Relaxed surfaces of Ba2KB12Se2Na (C2221)

Miller indices refer to the conventional cell with roughly a = 29.3 Å, b = 6.1 Å, c = 6.1 Å. A slab's termination, or an adsorbate's site, needn't be the most stable one. Unless it was free, the lattice is the bulk crystal's, which may come from another functional.

A (110) slab (96 B, 16 Ba, 8 K, 8 Na and 16 Se atoms), relaxed in r2SCAN with the first 54 atoms held:
144
Lattice="12.1619 0 0 0 14.9457 0 0 0 27.7091" pbc="T T F"
B 2.139 8.438 11.739
B 3.943 8.434 11.739
B 8.22 8.438 11.739
B 10.024 8.434 11.739
B 0.902 4.037 12.103
B 5.179 4.033 12.102
B 6.983 4.037 12.103
B 11.26 4.033 12.102
Se 0 0.67 12.317
Se 6.081 0.67 12.317
K 3.04 1.793 12.55
K 9.121 1.793 12.55
B 0 2.685 12.736
B 6.081 2.685 12.736
B 0.895 8.191 12.959
B 5.186 8.186 12.957
B 6.976 8.191 12.959
B 11.267 8.186 12.957
B 0 5.07 13.231
B 6.081 5.07 13.231
Na 1.52 13.421 13.304
Na 7.601 13.421 13.304
Ba 3.04 5.918 13.407
Ba 9.121 5.918 13.407
B 0 6.79 13.589
B 6.081 6.79 13.589
B 0.902 3.669 13.854
B 5.179 3.673 13.855
B 6.983 3.669 13.854
B 11.26 3.673 13.855
B 0 9.179 14.085
B 6.081 9.179 14.085
Ba 3.04 10.07 14.27
Ba 9.121 10.07 14.27
Se 0 11.211 14.507
Se 6.081 11.211 14.507
B 0.895 7.819 14.724
B 5.186 7.824 14.724
B 6.976 7.819 14.724
B 11.267 7.824 14.724
B 2.146 3.41 15.071
B 3.935 3.415 15.072
B 8.227 3.41 15.071
B 10.016 3.415 15.072
Se 3.04 0.024 15.288
Se 9.121 0.024 15.288
Ba 0 1.164 15.525
Ba 6.081 1.164 15.525
B 3.04 2.055 15.71
B 9.121 2.055 15.71
B 2.138 7.561 15.94
B 3.942 7.565 15.941
B 8.219 7.561 15.94
B 10.023 7.565 15.941
Se 5.911 12.394 7.977
Se 12.094 12.481 7.96
Ba 9.096 11.043 8.116
Ba 2.902 11.138 8.131
B 0.779 4.722 8.217
B 11.437 4.721 8.225
B 6.107 10.504 8.476
B 12.092 10.55 8.492
B 6.891 9.242 9.012
B 11.306 9.296 9.048
B 2.133 4.587 9.058
B 10.084 4.598 9.071
B 5.266 9.21 9.102
B 0.803 9.315 9.082
Se 3.167 1.25 9.219
Se 9.113 1.224 9.254
B 3.744 4.609 9.328
B 8.483 4.567 9.343
Ba 0.085 2.133 9.39
Ba 6.142 2.342 9.552
B 9.188 3.134 9.783
B 3.071 3.158 9.781
B 2.128 8.817 9.994
B 3.916 8.803 9.98
B 8.218 8.793 9.989
B 10.007 8.802 9.99
Na 4.643 13.907 10.25
Na 10.713 13.892 10.232
B 3.034 5.739 10.277
B 9.15 5.734 10.28
Ba 0.002 6.698 10.304
Ba 6.084 6.657 10.336
B 3.016 7.411 10.624
B 9.124 7.403 10.633
B 2.215 4.23 10.862
B 9.969 4.242 10.863
B 3.952 4.237 10.965
B 8.224 4.231 10.965
B 3.037 9.791 11.12
B 9.108 9.789 11.108
K 6.058 10.795 11.411
K 12.13 10.809 11.427
Se 3.017 11.825 11.406
Se 9.082 11.823 11.39
B 3.056 4.458 16.185
B 9.1 4.456 16.179
Ba 0.011 5.28 16.224
Ba 6.077 5.29 16.275
B 9.107 6.157 16.53
Na 4.563 12.746 16.494
B 3.045 6.163 16.55
Na 10.655 12.784 16.608
B 3.925 3.047 16.832
B 2.161 3.083 16.837
B 8.226 3.051 16.825
B 9.984 3.065 16.832
B 3.038 8.547 17.085
B 9.137 8.536 17.098
K 0.044 9.404 17.299
K 6.095 9.36 17.34
Se 3.088 10.541 17.594
Se 9.188 10.525 17.614
B 10.027 7.137 17.681
B 2.166 7.189 17.701
B 3.949 7.197 17.698
B 8.238 7.206 17.71
B 0.93 2.85 17.999
B 5.211 2.784 17.977
B 6.94 2.778 17.974
B 11.188 2.81 17.997
Se 6.011 14.323 18.406
B 11.431 6.876 18.534
B 12.158 1.647 18.589
K 3.016 0.74 18.681
K 9.108 0.692 18.669
B 6.079 1.391 18.693
B 5.287 6.799 18.657
B 6.926 6.795 18.674
B 0.836 6.801 18.752
Se 12.112 14.58 18.79
B 12.067 3.873 18.931
Na 7.544 12.135 19.15
Na 1.605 12.316 19.084
B 6.095 3.865 19.193
B 0.217 5.423 19.222
B 6.093 5.528 19.239
Ba 3.177 4.826 19.405
Ba 8.995 4.755 19.41
B 6.9 2.443 19.739
B 5.298 2.466 19.733

A (110) slab (96 B, 16 Ba, 8 K, 8 Na and 16 Se atoms), relaxed in r2SCAN with the first 54 atoms held:
144
Lattice="12.1619 0 0 0 14.9457 0 0 0 27.7091" pbc="T T F"
B 2.139 8.438 11.739
B 3.943 8.434 11.739
B 8.22 8.438 11.739
B 10.024 8.434 11.739
B 0.902 4.037 12.103
B 5.179 4.033 12.102
B 6.983 4.037 12.103
B 11.26 4.033 12.102
Se 0 0.67 12.317
Se 6.081 0.67 12.317
K 3.04 1.793 12.55
K 9.121 1.793 12.55
B 0 2.685 12.736
B 6.081 2.685 12.736
B 0.895 8.191 12.959
B 5.186 8.186 12.957
B 6.976 8.191 12.959
B 11.267 8.186 12.957
B 0 5.07 13.231
B 6.081 5.07 13.231
Na 1.52 13.421 13.304
Na 7.601 13.421 13.304
Ba 3.04 5.918 13.407
Ba 9.121 5.918 13.407
B 0 6.79 13.589
B 6.081 6.79 13.589
B 0.902 3.669 13.854
B 5.179 3.673 13.855
B 6.983 3.669 13.854
B 11.26 3.673 13.855
B 0 9.179 14.085
B 6.081 9.179 14.085
Ba 3.04 10.07 14.27
Ba 9.121 10.07 14.27
Se 0 11.211 14.507
Se 6.081 11.211 14.507
B 0.895 7.819 14.724
B 5.186 7.824 14.724
B 6.976 7.819 14.724
B 11.267 7.824 14.724
B 2.146 3.41 15.071
B 3.935 3.415 15.072
B 8.227 3.41 15.071
B 10.016 3.415 15.072
Se 3.04 0.024 15.288
Se 9.121 0.024 15.288
Ba 0 1.164 15.525
Ba 6.081 1.164 15.525
B 3.04 2.055 15.71
B 9.121 2.055 15.71
B 2.138 7.561 15.94
B 3.942 7.565 15.941
B 8.219 7.561 15.94
B 10.023 7.565 15.941
Se 5.873 12.355 7.993
Se 12.078 12.463 7.975
Ba 9.133 11.005 8.104
Ba 2.845 11.153 8.132
B 11.433 4.749 8.268
B 0.797 4.751 8.262
B 6.148 10.507 8.491
B 12.092 10.516 8.467
B 6.886 9.22 9.009
B 2.18 4.615 9.077
B 10.054 4.622 9.089
B 5.292 9.177 9.144
B 0.811 9.301 9.075
B 11.31 9.277 9.056
Se 3.15 1.273 9.237
Se 9.12 1.253 9.257
B 3.846 4.622 9.275
B 8.407 4.586 9.295
Ba 0.087 2.166 9.446
Ba 6.129 2.387 9.48
B 3.074 3.206 9.777
B 9.178 3.175 9.779
B 2.131 8.803 9.991
B 3.913 8.813 9.983
B 8.225 8.788 9.996
B 10.005 8.787 9.989
Na 10.681 13.916 10.229
B 3.044 5.718 10.271
B 9.142 5.718 10.281
Ba 6.086 6.607 10.313
Na 4.625 13.953 10.284
Ba 0.007 6.685 10.365
B 3.023 7.404 10.616
B 9.117 7.394 10.633
B 2.197 4.247 10.888
B 9.981 4.252 10.888
B 8.237 4.243 10.956
B 3.943 4.256 10.954
B 3.03 9.793 11.124
B 9.113 9.787 11.106
K 6.055 10.796 11.423
K 12.124 10.81 11.418
Se 3.008 11.827 11.4
Se 9.078 11.822 11.375
B 3.056 4.457 16.187
B 9.099 4.455 16.18
Ba 0.01 5.277 16.223
Ba 6.077 5.288 16.271
B 3.045 6.163 16.55
B 9.107 6.157 16.53
Na 4.565 12.749 16.494
Na 10.654 12.787 16.611
B 3.925 3.047 16.832
B 2.161 3.083 16.838
B 8.226 3.05 16.826
B 9.984 3.065 16.833
B 3.037 8.547 17.086
B 9.137 8.536 17.098
K 0.044 9.403 17.304
K 6.096 9.359 17.338
Se 3.088 10.542 17.592
Se 9.188 10.526 17.613
B 10.027 7.138 17.681
B 2.165 7.19 17.702
B 3.949 7.197 17.697
B 8.237 7.207 17.71
B 0.931 2.848 17.999
B 5.212 2.784 17.978
B 6.94 2.779 17.975
B 11.188 2.809 17.997
Se 6.011 14.323 18.41
B 11.429 6.872 18.536
B 12.158 1.646 18.591
K 3.015 0.739 18.679
K 9.108 0.691 18.665
B 6.078 1.391 18.697
B 5.284 6.794 18.658
B 6.928 6.79 18.675
B 0.835 6.8 18.752
Se 12.111 14.579 18.793
B 12.068 3.871 18.932
Na 1.607 12.318 19.082
B 6.094 3.865 19.196
B 0.215 5.422 19.223
B 6.093 5.53 19.242
Na 7.546 12.136 19.151
Ba 3.172 4.821 19.404
Ba 9.001 4.754 19.407
B 6.898 2.445 19.739
B 5.294 2.467 19.734

A (110) slab (48 B, 8 Ba, 4 K, 4 Na and 8 Se atoms), relaxed in r2SCAN with the first 25 atoms held:
72
Lattice="6.081 0 0 0 14.9457 0 0 0 27.4781" pbc="T T F"
B 0.902 4.037 11.872
B 5.179 4.033 11.871
Se 0 0.67 12.086
K 3.04 1.793 12.319
B 0 2.685 12.505
B 0.895 8.191 12.728
B 5.186 8.186 12.726
B 0 5.07 13
Na 1.52 13.421 13.073
Ba 3.04 5.918 13.176
B 0 6.79 13.358
B 0.902 3.669 13.623
B 5.179 3.673 13.624
B 0 9.179 13.854
Ba 3.04 10.07 14.039
Se 0 11.211 14.276
B 0.895 7.819 14.493
B 5.186 7.824 14.493
B 2.146 3.41 14.84
B 3.935 3.415 14.841
Se 3.04 0.024 15.057
Ba 0 1.164 15.294
B 3.04 2.055 15.479
B 2.138 7.561 15.709
B 3.942 7.565 15.71
Se 5.929 12.379 7.696
Ba 2.935 11.073 7.92
B 0.005 10.499 8.257
B 0.808 9.262 8.816
B 5.256 9.223 8.906
Se 3.082 1.315 8.975
B 2.263 4.64 8.993
B 3.849 4.663 8.999
Ba 0.05 2.455 9.24
B 3.075 3.243 9.535
B 2.122 8.798 9.801
B 3.908 8.807 9.785
Ba 0.001 6.585 10.041
Na 4.618 13.995 9.969
B 3.04 5.728 10.074
B 3.014 7.412 10.426
B 2.197 4.253 10.74
B 3.898 4.262 10.744
B 3.019 9.804 10.911
K 6.047 10.825 11.195
Se 3.007 11.845 11.162
B 2.126 8.45 11.548
B 3.931 8.455 11.545
B 3.039 4.452 15.976
Ba 0.001 5.271 16.025
B 3.04 6.164 16.312
Na 4.549 12.761 16.268
B 3.926 3.05 16.604
B 2.153 3.052 16.606
B 3.045 8.551 16.862
K 0.01 9.388 17.084
Se 3.081 10.539 17.367
B 2.128 7.227 17.465
B 3.956 7.219 17.463
B 0.864 2.799 17.758
B 5.212 2.798 17.757
Se 6.032 14.333 18.187
K 3.029 0.647 18.424
B 0.886 6.715 18.447
B 5.199 6.712 18.444
B 6.072 1.397 18.48
B 0 3.871 18.969
Na 1.534 12.185 18.951
B 0.004 5.561 19.071
Ba 3.04 4.735 19.229
B 0.796 2.47 19.506
B 5.275 2.48 19.507

A (201) slab (48 B, 8 Ba, 4 K, 4 Na and 8 Se atoms), relaxed in r2SCAN with the first 26 atoms held:
72
Lattice="6.0813 0 0 -3.0406 15.8464 0 0 0 26.619" pbc="T T F"
B 3.041 6.022 11.235
Na 4.668 1.75 11.364
B 0 13.325 11.493
K 0 5.191 11.58
B 2.139 7.471 11.602
B 3.943 7.475 11.6
Se 3.041 4.106 12.031
B 0 11.071 12.429
B -0.895 7.957 12.747
B 0.895 7.953 12.749
Ba 3.041 10.265 12.765
B -0.902 12.558 12.78
B 0.902 12.563 12.779
B 0 9.449 13.104
Se 0 0.535 13.515
B -2.146 13.031 13.931
B 2.146 13.035 13.929
B 0 7.2 14.038
Ba 0 15.332 13.952
Na 1.413 2.917 14.172
B 3.041 14.48 14.305
Ba 3.041 6.349 14.392
B -0.895 8.645 14.414
B 0.895 8.65 14.413
Se 0 5.299 14.828
B 3.041 12.231 15.24
Se 3.065 13.953 7.7
Ba 0.039 12.88 8.24
B 2.262 10.727 8.418
B 3.849 10.712 8.424
Se -0.126 2.866 8.59
Ba 2.997 4.267 8.592
Na 1.184 0.446 8.68
B -0.012 4.886 8.671
B 3.069 12.2 8.677
B -0.848 6.188 9.071
B 0.828 6.177 9.061
B 3.045 9.868 9.675
Ba 0.003 9.001 9.802
B 2.134 6.804 9.947
B 3.933 6.804 9.943
B -2.178 11.443 10.061
B 2.198 11.448 10.059
B 3.035 8.282 10.327
Se 0.021 15.204 10.628
B -0.886 11.878 11.131
B 0.895 11.878 11.132
K 3.045 14.151 11.122
Ba 0.003 11.422 15.429
B 3.941 9.109 15.548
B 2.147 9.108 15.551
B -2.154 13.721 15.592
B 2.155 13.719 15.594
B 3.044 10.612 15.888
Se 3.016 1.746 16.403
B -0.863 14.172 16.667
B 0.865 14.17 16.67
K -0.005 0.632 16.944
B 3.058 8.337 16.875
Na 4.398 4.17 17.061
B -0.005 15.695 17.114
B 2.136 9.766 17.211
B 3.961 9.775 17.207
K 0.024 7.488 17.446
Se 3.034 6.513 17.703
B 0.004 13.343 18.044
B -0.907 10.495 18.071
B 0.923 10.492 18.075
B -0.8 14.807 18.324
B 0.798 14.818 18.321
B 0.01 11.699 18.502
Ba 3.045 12.582 18.489

A (221) slab (96 B, 16 Ba, 8 K, 8 Na and 16 Se atoms), relaxed in r2SCAN with the first 54 atoms held:
144
Lattice="13.5976 0 0 1.3599 14.8837 0 0 0 26.3778" pbc="T T F"
Se 4.08 3.378 11.209
B 12.645 11.045 11.326
B 8.159 9.8 11.399
B 6.952 6.776 11.557
Ba 1.36 8.941 11.558
B 9.363 11.092 11.572
B 8.159 8.073 11.72
B 3.683 6.82 11.797
Se 12.238 14.46 11.916
B 12.635 6.876 12.098
B 11.031 11.188 12.12
Ba 5.439 13.342 12.124
B 8.159 5.678 12.165
Na 6.167 1.633 12.323
Ba 1.36 4.772 12.333
B 9.366 6.921 12.338
B 12.238 12.436 12.292
B 7.762 11.243 12.358
Se 8.159 3.654 12.541
B 12.238 10.041 12.737
B 3.117 11.299 12.659
B 11.035 7.017 12.886
Ba 5.439 9.173 12.898
B 13.445 11.333 12.901
B 7.752 7.073 13.13
B 12.238 8.314 13.058
Se 2.72 14.736 13.248
B 3.127 7.13 13.437
B 1.516 11.44 13.446
Na 10.151 1.846 13.471
B 12.238 5.915 13.504
K 9.519 13.581 13.462
B 2.72 12.696 13.627
K 5.439 5.03 13.668
B 13.442 7.166 13.685
B 11.832 11.485 13.693
Se 12.238 3.875 13.883
B 7.206 11.542 14
B 2.72 10.297 14.073
B 1.513 7.273 14.231
Ba 9.519 9.438 14.232
B 3.924 11.589 14.246
B 2.72 8.57 14.394
B 11.841 7.317 14.471
Se 5.439 0.073 14.59
B 2.72 6.175 14.839
B 7.196 7.372 14.772
B 5.592 11.685 14.794
Ba 13.598 13.839 14.797
Na 0.728 2.129 14.997
Ba 9.519 5.269 15.007
B 3.927 7.418 15.011
B 2.323 11.74 15.032
B 6.799 12.933 14.966
K 6.512 13.17 7.613
Se 13.491 13.731 7.636
Na 11.87 1.733 7.927
Se 9.239 2.898 8.029
B 13.311 10.47 8.086
K 2.784 4.241 8.188
B 9.618 4.832 8.438
B 13.902 6.192 8.409
B 13.685 11.993 8.528
B 8.111 10.893 8.552
B 10.732 5.974 8.661
B 13.801 9.192 8.749
Ba 6.685 8.245 8.777
B 1.22 10.615 8.814
B 12.357 6.203 8.898
B 4.329 10.634 8.943
B 13.698 7.606 9.149
Se 4.056 14.02 9.21
B 9.234 6.155 9.277
Ba 10.967 12.834 9.329
B 2.782 10.721 9.417
Ba 6.838 4.388 9.524
B 13.65 5.04 9.532
B 4.54 6.372 9.455
B 4.063 12.096 9.642
Se 13.653 3.069 9.728
B 1.294 6.374 9.744
B 13.173 11.036 9.741
B 8.615 10.79 10.048
Ba 10.902 8.577 10.105
B 4.098 9.488 10.096
B 2.933 6.506 10.198
B 5.323 10.881 10.246
Na 9.026 1.354 10.381
B 13.27 6.514 10.443
B 4.1 7.801 10.4
Se 8.177 14.218 10.449
B 6.961 10.956 10.745
K 1.345 13.319 10.728
Na 2.01 1.356 10.794
B 8.551 6.642 10.761
B 4.121 5.423 10.857
B 3.667 11.01 10.949
K 10.987 4.376 11.031
B 8.187 12.235 10.965
B 5.298 6.672 11.053
B 11.249 11.819 15.292
Se 2.72 4.182 15.366
B 6.801 10.525 15.367
B 5.588 7.547 15.539
Ba 13.544 9.746 15.519
B 8.032 11.843 15.53
B 6.803 8.845 15.678
Na 4.981 2.575 15.78
B 2.335 7.554 15.801
Se 9.448 0.373 15.934
B 9.656 11.946 16.021
B 11.244 7.62 16.127
B 6.776 6.453 16.208
B 10.862 13.226 16.246
B 6.406 11.977 16.345
B 7.981 7.692 16.352
K 3.991 13.971 16.4
K 13.59 5.419 16.494
B 1.599 11.919 16.574
Se 6.757 4.488 16.73
B 10.88 10.82 16.695
B 9.629 7.757 16.828
B 12.042 12.141 16.909
B 10.892 9.138 16.969
Ba 4.051 9.973 16.993
B 6.398 7.909 17.097
Se 13.592 0.686 17.342
B 1.697 7.874 17.348
B 13.709 12.327 17.266
B 10.891 6.534 17.483
B 12.179 7.913 17.641
B 10.405 12.238 17.587
Ba 8.343 14.255 17.564
Na 11.108 1.912 17.71
B 14.721 13.657 17.706
Ba 4.15 6.039 17.755
B 13.81 7.998 17.837
Se 10.843 4.65 17.935
B 6.293 12.085 17.95
B 1.357 9.297 17.995
B 1.352 10.884 18.039
B 10.639 8.003 18.127
Ba 8.335 10.048 18.372
B 1.667 12.371 18.381
